Relaxed surfaces of AlInS3 (Cc)

Miller indices refer to the conventional cell with roughly a = 11.7 Å, b = 6.7 Å, c = 7.3 Å, beta = 121.2°. A slab's termination, or an adsorbate's site, needn't be the most stable one. Unless it was free, the lattice is the bulk crystal's, which may come from another functional.

A (201) slab (8 Al, 8 In and 24 S atoms), relaxed in r2SCAN with the first 15 atoms held:
40
Lattice="6.7826 0 0 -3.3913 11.4738 0 0 0 27.5719" pbc="T T F"
In 2.658 1.656 11.689
S 2.931 6.186 11.923
Al 3.852 8.268 12.322
S 0.531 0.914 12.481
S -0.709 7.875 12.724
In 0.733 9.867 13.273
S 3.851 2.924 13.507
Al 2.931 5.005 13.906
S 2.86 9.126 14.065
S 0.709 4.612 14.308
In -0.733 6.605 14.857
S -0.46 11.135 15.091
Al 3.852 1.743 15.491
S 3.922 5.863 15.649
S 6.074 1.35 15.892
S 0.547 4.549 7.147
S 4.119 6.179 8.032
Al -0.333 6.045 8.469
S 0.35 8.153 8.608
S 6.344 1.245 8.745
Al 0.498 3.23 8.923
In 2.661 7.929 8.944
S 2.735 2.814 9.511
In 4.014 4.787 10.131
S 3.871 9.492 10.371
S -0.334 4.777 10.465
Al 6.294 0.2 10.68
S 0.71 11.139 11.141
In 0.702 3.484 16.59
S 0.578 7.855 16.604
Al -0.434 9.842 17.057
S 2.812 2.543 17.233
S -2.595 9.285 17.435
In 2.562 11.061 17.516
S -0.678 4.705 18.137
Al 0.524 6.514 18.607
S 0.599 10.766 18.775
In 4.219 7.272 19.107
S 2.476 5.764 19.314
S -0.525 7.647 20.204

A (010) slab (8 Al, 8 In and 24 S atoms), relaxed in r2SCAN:
40
Lattice="7.2536 0 0 -1.118 10.0234 0 0 0 29.8791" pbc="T T F"
S 3.018 4.338 7.029
In 5.207 4.009 7.736
S -0.156 3.089 8.756
Al 2.92 4.922 9.248
S 1.153 6.356 9.429
S 4.948 5.984 9.546
Al -0.445 4.848 10.128
S 2.923 2.984 10.317
S -0.681 9.715 10.579
In 0.979 8.14 11.166
S -0.005 4.729 12.374
In 2.128 3.4 12.523
Al 0.015 0.071 12.716
S 2.763 8.124 12.701
S 5.324 1.322 12.801
Al 3.662 0.029 13.743
S 1.72 1.271 13.786
S 6.18 8.164 13.791
S 3.644 4.86 13.909
In 5.718 3.499 13.956
In 5.159 8.51 15.923
S 3.085 9.872 15.97
S 6.739 3.152 16.088
Al 3.103 5.041 16.137
S 1.162 6.283 16.093
S 4.765 6.334 17.078
S 3.322 3.112 17.178
Al -0.544 5.083 17.163
In 1.569 8.411 17.356
S -0.564 9.74 17.505
In 1.538 3.128 18.713
S -0.122 4.704 19.3
S 2.364 7.996 19.562
Al -1.004 9.86 19.751
S 5.507 0.972 20.334
S 1.712 1.344 20.451
Al 2.361 9.934 20.632
S -0.715 8.101 21.123
In 4.648 9.02 22.143
S 2.459 9.35 22.85

A (31-1) slab (8 Al, 8 In and 24 S atoms), relaxed in r2SCAN with the first 15 atoms held:
40
Lattice="7.3579 0 0 1.0003 9.8802 0 0 0 27.69" pbc="T T F"
S 7.86 6.864 11.51
In 6.612 1.118 11.599
S 5.492 9.706 11.587
S 2.485 3.386 11.798
Al 4.447 4.603 11.82
S 5.308 5.189 13.737
S 7.356 1.606 13.953
Al 1.96 2.825 13.976
S 2.776 8.291 13.991
In 4.873 9.618 14.028
S 3.734 1.957 14.901
S 1.366 4.799 14.979
In 3.486 6.09 14.991
S 6.717 8.359 15.189
Al 1.321 9.576 15.212
S 7.107 1.157 6.783
S 2.563 7.827 7.398
S 3.456 1.786 7.679
In 3.938 5.134 7.761
In 4.393 9.322 7.758
Al 1.266 2.093 8.079
Al 1.002 9.31 8.102
S 1.187 4.34 8.203
S 6.435 8.075 8.425
S 0.97 0.503 9.951
In 0.684 4.695 10.533
S 4.099 6.387 10.509
Al 5.982 7.582 10.646
S 5.917 3.311 10.672
S 0.829 0.337 17.243
S 6.067 3.646 17.183
S 3.981 6.798 17.305
Al 5.918 8.025 17.341
In 1.056 4.533 17.48
In 6.002 1.267 17.645
Al 4.619 4.923 18.447
S 5.278 9.795 18.489
S 7.394 6.701 18.565
S 2.805 3.761 18.962
S 6.044 5.885 19.94
